Relaxed structures from a DFT study of one impact of a neutral 14 eV Ar atom on graphite(0001); on a line that passes 1.90 Å from C at the top and 1.47 Å from C at the top

They can include metastable forms, forms that only their symmetry keeps from distorting, and reference structures, such as a clean host or a free molecule. Many lattices were held, and may come from another functional. Learned potentials proposed many of the starting structures, and made any amorphous part.

A slab (366 C atoms), relaxed in r2SCAN with the first 122 atoms held:
366
Lattice="-17.183 -8.5034 0 -1.2274 -19.1326 0 0 0 20.7" pbc="T T F"
C -15.956 -26.219 2
C -17.183 -25.51 2
C -14.728 -25.51 2
C -17.183 -24.093 2
C -14.728 -24.093 2
C -12.274 -24.093 2
C -15.956 -23.384 2
C -13.501 -23.384 2
C -11.046 -23.384 2
C -15.956 -21.967 2
C -13.501 -21.967 2
C -11.046 -21.967 2
C -8.591 -21.967 2
C -17.183 -21.259 2
C -14.728 -21.259 2
C -12.274 -21.259 2
C -9.819 -21.259 2
C -7.364 -21.258 2
C -17.183 -19.841 2
C -14.728 -19.841 2
C -12.274 -19.841 2
C -9.819 -19.841 2
C -7.364 -19.841 2
C -4.909 -19.841 2
C -15.956 -19.133 2
C -13.501 -19.133 2
C -11.046 -19.133 2
C -8.592 -19.133 2
C -6.137 -19.133 2
C -3.682 -19.133 2
C -15.956 -17.715 2
C -13.501 -17.715 2
C -11.046 -17.715 2
C -8.591 -17.715 2
C -6.137 -17.715 2
C -3.682 -17.715 2
C -1.227 -17.715 2
C -17.183 -17.007 2
C -14.728 -17.007 2
C -12.274 -17.007 2
C -9.819 -17.007 2
C -7.364 -17.007 2
C -4.909 -17.007 2
C -2.455 -17.007 2
C -17.183 -15.589 2
C -14.728 -15.589 2
C -12.274 -15.589 2
C -9.819 -15.59 2
C -7.364 -15.59 2
C -4.909 -15.59 2
C -2.455 -15.59 2
C -15.956 -14.881 2
C -13.501 -14.881 2
C -11.046 -14.881 2
C -8.592 -14.881 2
C -6.137 -14.881 2
C -3.682 -14.881 2
C -1.227 -14.881 2
C -15.956 -13.464 2
C -13.501 -13.464 2
C -11.046 -13.464 2
C -8.591 -13.464 2
C -6.137 -13.464 2
C -3.682 -13.464 2
C -1.227 -13.464 2
C -17.183 -12.755 2
C -14.728 -12.755 2
C -12.274 -12.755 2
C -9.819 -12.755 2
C -7.364 -12.755 2
C -4.909 -12.755 2
C -2.455 -12.755 2
C -17.183 -11.338 2
C -14.728 -11.338 2
C -12.274 -11.338 2
C -9.819 -11.338 2
C -7.364 -11.338 2
C -4.909 -11.338 2
C -2.455 -11.338 2
C -15.956 -10.629 2
C -13.501 -10.629 2
C -11.046 -10.629 2
C -8.592 -10.629 2
C -6.137 -10.629 2
C -3.682 -10.629 2
C -1.227 -10.629 2
C -15.956 -9.212 2
C -13.501 -9.212 2
C -11.046 -9.212 2
C -8.591 -9.212 2
C -6.137 -9.212 2
C -3.682 -9.212 2
C -1.227 -9.212 2
C -14.728 -8.503 2
C -12.274 -8.503 2
C -9.819 -8.503 2
C -7.364 -8.503 2
C -4.909 -8.503 2
C -2.455 -8.503 2
C -12.274 -7.086 2
C -9.819 -7.086 2
C -7.364 -7.086 2
C -4.909 -7.086 2
C -2.455 -7.086 2
C -11.046 -6.378 2
C -8.591 -6.378 2
C -6.137 -6.378 2
C -3.682 -6.378 2
C -1.227 -6.378 2
C -8.591 -4.96 2
C -6.137 -4.96 2
C -3.682 -4.96 2
C -1.227 -4.96 2
C -7.364 -4.252 2
C -4.909 -4.252 2
C -2.455 -4.252 2
C -4.909 -2.834 2
C -2.455 -2.834 2
C -3.682 -2.126 2
C -1.227 -2.126 2
C -1.227 -0.709 2
C 0 0 2
C -17.183 -26.928 5.51
C -17.183 -25.511 5.51
C -14.729 -25.512 5.51
C -15.956 -24.802 5.511
C -13.502 -24.803 5.51
C -15.956 -23.385 5.511
C -13.502 -23.385 5.511
C -11.049 -23.386 5.51
C -17.182 -22.675 5.511
C -14.729 -22.676 5.512
C -12.275 -22.677 5.51
C -9.821 -22.677 5.509
C -17.182 -21.257 5.51
C -14.729 -21.258 5.511
C -12.275 -21.259 5.51
C -9.821 -21.259 5.509
C -7.366 -21.259 5.51
C -11.048 -20.55 5.51
C -8.593 -20.55 5.51
C -15.956 -20.548 5.51
C -13.502 -20.55 5.51
C -6.138 -20.55 5.511
C -15.956 -19.131 5.509
C -13.501 -19.132 5.51
C -11.047 -19.133 5.51
C -8.592 -19.133 5.51
C -6.137 -19.132 5.512
C -3.682 -19.132 5.51
C -17.183 -18.422 5.509
C -14.728 -18.423 5.51
C -12.274 -18.424 5.51
C -9.819 -18.425 5.51
C -7.364 -18.424 5.511
C -4.909 -18.424 5.511
C -2.454 -18.424 5.51
C -17.184 -17.005 5.51
C -14.729 -17.006 5.51
C -12.273 -17.007 5.51
C -9.818 -17.008 5.51
C -7.363 -17.007 5.511
C -4.908 -17.007 5.51
C -2.454 -17.007 5.51
C -15.956 -16.297 5.51
C -13.501 -16.298 5.51
C -11.046 -16.299 5.51
C -8.59 -16.299 5.51
C -6.135 -16.299 5.51
C -3.681 -16.298 5.51
C -1.226 -16.298 5.51
C -15.957 -14.88 5.511
C -13.501 -14.881 5.511
C -11.045 -14.882 5.509
C -8.59 -14.882 5.51
C -6.134 -14.881 5.51
C -3.68 -14.88 5.509
C -1.226 -14.88 5.51
C -17.184 -14.171 5.51
C -14.728 -14.172 5.512
C -12.273 -14.174 5.51
C -9.817 -14.174 5.509
C -7.362 -14.173 5.51
C -4.907 -14.172 5.51
C -2.453 -14.171 5.509
C -17.184 -12.754 5.51
C -14.729 -12.755 5.512
C -12.273 -12.757 5.511
C -9.817 -12.757 5.51
C -7.362 -12.756 5.511
C -4.908 -12.755 5.51
C -2.453 -12.754 5.51
C -15.956 -12.047 5.511
C -13.501 -12.048 5.511
C -11.045 -12.049 5.51
C -8.59 -12.048 5.511
C -6.135 -12.047 5.511
C -3.681 -12.045 5.51
C -1.226 -12.044 5.51
C -15.956 -10.63 5.51
C -13.501 -10.631 5.51
C -11.046 -10.632 5.51
C -8.591 -10.631 5.511
C -6.136 -10.629 5.511
C -3.681 -10.628 5.511
C -1.227 -10.627 5.51
C -17.184 -9.92 5.51
C -14.729 -9.922 5.51
C -12.274 -9.923 5.51
C -9.819 -9.923 5.51
C -7.364 -9.922 5.511
C -4.909 -9.92 5.511
C -2.455 -9.919 5.511
C -14.729 -8.505 5.51
C -12.274 -8.506 5.509
C -9.82 -8.506 5.51
C -7.365 -8.505 5.511
C -4.911 -8.503 5.512
C -2.456 -8.501 5.511
C -13.501 -7.797 5.509
C -11.047 -7.798 5.509
C -8.593 -7.797 5.511
C -6.139 -7.795 5.512
C -3.683 -7.793 5.511
C -1.228 -7.793 5.51
C -11.048 -6.38 5.51
C -8.594 -6.379 5.51
C -6.139 -6.378 5.511
C -3.684 -6.376 5.511
C -1.229 -6.375 5.51
C -9.821 -5.671 5.51
C -7.367 -5.67 5.51
C -4.912 -5.668 5.511
C -2.457 -5.667 5.51
C -7.367 -4.253 5.51
C -4.912 -4.251 5.51
C -2.457 -4.25 5.509
C -6.14 -3.543 5.51
C -3.684 -3.542 5.51
C -1.229 -3.542 5.509
C -3.684 -2.125 5.51
C -1.229 -2.125 5.51
C -2.456 -1.417 5.51
C 0 0 5.51
C -15.956 -26.221 8.973
C -17.184 -25.512 8.973
C -14.729 -25.512 8.972
C -17.184 -24.095 8.972
C -14.728 -24.095 8.972
C -12.273 -24.094 8.972
C -15.956 -23.387 8.972
C -13.501 -23.387 8.972
C -11.046 -23.385 8.971
C -15.956 -21.97 8.972
C -13.501 -21.969 8.972
C -11.046 -21.967 8.972
C -8.592 -21.966 8.972
C -17.184 -21.262 8.972
C -14.729 -21.261 8.972
C -12.274 -21.26 8.972
C -9.82 -21.258 8.972
C -7.365 -21.257 8.972
C -17.185 -19.845 8.973
C -14.73 -19.845 8.973
C -12.275 -19.842 8.973
C -9.821 -19.84 8.973
C -7.366 -19.839 8.972
C -4.912 -19.84 8.972
C -15.958 -19.136 8.973
C -13.503 -19.135 8.973
C -11.049 -19.133 8.974
C -8.594 -19.131 8.973
C -6.139 -19.131 8.972
C -3.684 -19.132 8.972
C -15.959 -17.719 8.972
C -13.505 -17.718 8.974
C -11.05 -17.715 8.974
C -8.595 -17.714 8.973
C -6.14 -17.714 8.972
C -3.685 -17.715 8.972
C -1.229 -17.717 8.973
C -17.186 -17.011 8.972
C -14.732 -17.01 8.973
C -12.278 -17.008 8.974
C -9.823 -17.006 8.973
C -7.368 -17.005 8.972
C -4.912 -17.006 8.972
C -2.457 -17.007 8.972
C -17.187 -15.593 8.972
C -14.733 -15.592 8.973
C -12.279 -15.59 8.973
C -9.824 -15.589 8.972
C -7.368 -15.588 8.973
C -4.913 -15.589 8.973
C -2.457 -15.591 8.973
C -15.96 -14.884 8.972
C -13.506 -14.883 8.972
C -11.051 -14.881 8.972
C -8.596 -14.88 8.972
C -6.14 -14.88 8.973
C -3.684 -14.882 8.973
C -1.229 -14.883 8.972
C -15.96 -13.466 8.973
C -13.506 -13.465 8.972
C -11.051 -13.464 8.972
C -8.596 -13.463 8.972
C -6.14 -13.464 8.973
C -3.685 -13.465 8.974
C -1.229 -13.467 8.973
C -17.187 -12.757 8.973
C -14.733 -12.757 8.973
C -12.279 -12.756 8.972
C -9.824 -12.755 8.972
C -7.368 -12.755 8.972
C -4.912 -12.756 8.973
C -2.457 -12.758 8.973
C -17.187 -11.339 8.974
C -14.732 -11.339 8.973
C -12.278 -11.339 8.973
C -9.822 -11.338 8.972
C -7.367 -11.338 8.973
C -4.912 -11.339 8.973
C -2.457 -11.341 8.973
C -15.959 -10.631 8.974
C -13.505 -10.63 8.973
C -11.049 -10.63 8.973
C -8.595 -10.63 8.973
C -6.139 -10.63 8.973
C -3.684 -10.632 8.973
C -1.229 -10.633 8.972
C -15.958 -9.213 8.973
C -13.503 -9.214 8.973
C -11.048 -9.213 8.974
C -8.593 -9.212 8.973
C -6.139 -9.213 8.973
C -3.685 -9.214 8.973
C -1.23 -9.216 8.972
C -14.73 -8.505 8.973
C -12.275 -8.505 8.973
C -9.82 -8.504 8.973
C -7.365 -8.504 8.973
C -4.911 -8.505 8.973
C -2.457 -8.506 8.972
C -12.274 -7.088 8.973
C -9.819 -7.087 8.972
C -7.365 -7.087 8.973
C -4.911 -7.087 8.973
C -2.457 -7.088 8.972
C -11.046 -6.379 8.972
C -8.592 -6.378 8.972
C -6.137 -6.377 8.973
C -3.684 -6.379 8.973
C -1.231 -6.38 8.972
C -8.591 -4.96 8.972
C -6.137 -4.96 8.973
C -3.684 -4.961 8.974
C -1.231 -4.962 8.973
C -7.364 -4.251 8.972
C -4.911 -4.251 8.973
C -2.457 -4.252 8.974
C -4.911 -2.833 8.973
C -2.457 -2.834 8.973
C -3.684 -2.125 8.972
C -1.23 -2.126 8.973
C -1.23 -0.709 8.973
C -0.002 -0.001 8.973
